Relaxed crystal structures

Ho3SbS6 (R3), relaxed in r2SCAN+rVV10:
{"group": "R3", "cell": {"a": 6.851, "c": 18.262}, "sites": [["Ho", "3a", 0, 0, 0.0968], ["Ho", "3a", 0, 0, 0.8955], ["Ho", "3a", 0, 0, 0.3949], ["Sb", "3a", 0, 0, 0.5955], ["S", "9b", 0.2966, -0.006, -0.0045], ["S", "9b", 0.697, -0.0008, 0.4956]]}

Ho3AsS6 (R3), relaxed in r2SCAN+rVV10:
{"group": "R3", "cell": {"a": 6.736, "c": 17.96}, "sites": [["Ho", "3a", 0, 0, 0.0972], ["Ho", "3a", 0, 0, 0.8953], ["Ho", "3a", 0, 0, 0.3911], ["As", "3a", 0, 0, 0.5919], ["S", "9b", 0.3184, 0.02, -0.0045], ["S", "9b", 0.7084, 0.006, 0.4986]]}

Ho3ScS6 (R-3), relaxed in r2SCAN+rVV10:
{"group": "R-3", "cell": {"a": 6.677, "c": 18.97}, "sites": [["Sc", "3a", 0, 0, 0], ["Ho", "3b", 0, 0, 0.5], ["Ho", "6c", 0, 0, 0.3115], ["S", "18f", 0.3645, -0.0054, 0.2572]]}

Ho2S3 (R-3), relaxed in r2SCAN:
{"group": "R-3", "cell": {"a": 6.833, "c": 19.2}, "sites": [["Ho", "3a", 0, 0, 0], ["Ho", "3b", 0, 0, 0.5], ["Ho", "6c", 0, 0, 0.3127], ["S", "18f", 0.3497, -0.0185, 0.2572]]}

HoLuS3 (Cmcm), relaxed in r2SCAN+rVV10:
{"group": "Cmcm", "cell": {"a": 3.743, "b": 12.331, "c": 9.364}, "sites": [["Lu", "4a", 0, 0, 0], ["Ho", "4c", 0, 0.7496, 0.25], ["S", "4c", 0, 0.0945, 0.25], ["S", "8f", 0, 0.3554, 0.0691]]}

HoLuS3 (R3c), relaxed in r2SCAN+rVV10:
{"group": "R3c", "cell": {"a": 6.767, "c": 18.228}, "sites": [["Ho", "6a", 0, 0, 0.3515], ["Lu", "6a", 0, 0, 0.1519], ["S", "18b", 0.2994, -0.0077, 0.2499]]}
